Relaxed crystal structures

LuPtGa (Pnma), relaxed in r2SCAN:
{"group": "Pnma", "cell": {"a": 6.698, "b": 4.378, "c": 7.582}, "sites": [["Lu", "4c", 0.011, 0.25, 0.2023], ["Pt", "4c", 0.2751, 0.25, 0.905], ["Ga", "4c", 0.1791, 0.25, 0.5774]]}

Ru4Ga2Al2Si (I4/mmm), relaxed in r2SCAN:
{"group": "I4/mmm", "cell": {"a": 3.01, "c": 26.315}, "sites": [["Si", "2a", 0, 0, 0], ["Ru", "4e", 0, 0, 0.4472], ["Al", "4e", 0, 0, 0.1111], ["Ru", "4e", 0, 0, 0.332], ["Ga", "4e", 0, 0, 0.2194]]}

WReGa (P4/nmm), relaxed in r2SCAN:
{"group": "P4/nmm", "origin": 2, "cell": {"a": 3.17, "c": 8.89}, "sites": [["W", "2c", 0.25, 0.25, 0.0901], ["Re", "2c", 0.25, 0.25, 0.7413], ["Ga", "2c", 0.25, 0.25, 0.4198]]}

Pt3Ga2Al4 (P4/mbm), relaxed in r2SCAN:
{"group": "P4/mbm", "cell": {"a": 5.846, "c": 8.898}, "sites": [["Ga", "4g", 0.1593, 0.6593, 0], ["Pt", "4e", 0, 0, 0.1654], ["Al", "8k", 0.2497, 0.7497, 0.3324], ["Pt", "2c", 0, 0.5, 0.5]]}

Pt3Ga2Al4 (I4/mmm), relaxed in r2SCAN:
{"group": "I4/mmm", "cell": {"a": 4.18, "c": 17.726}, "sites": [["Pt", "2a", 0, 0, 0], ["Pt", "4e", 0, 0, 0.3354], ["Ga", "4d", 0, 0.5, 0.25], ["Al", "8g", 0, 0.5, 0.0831]]}
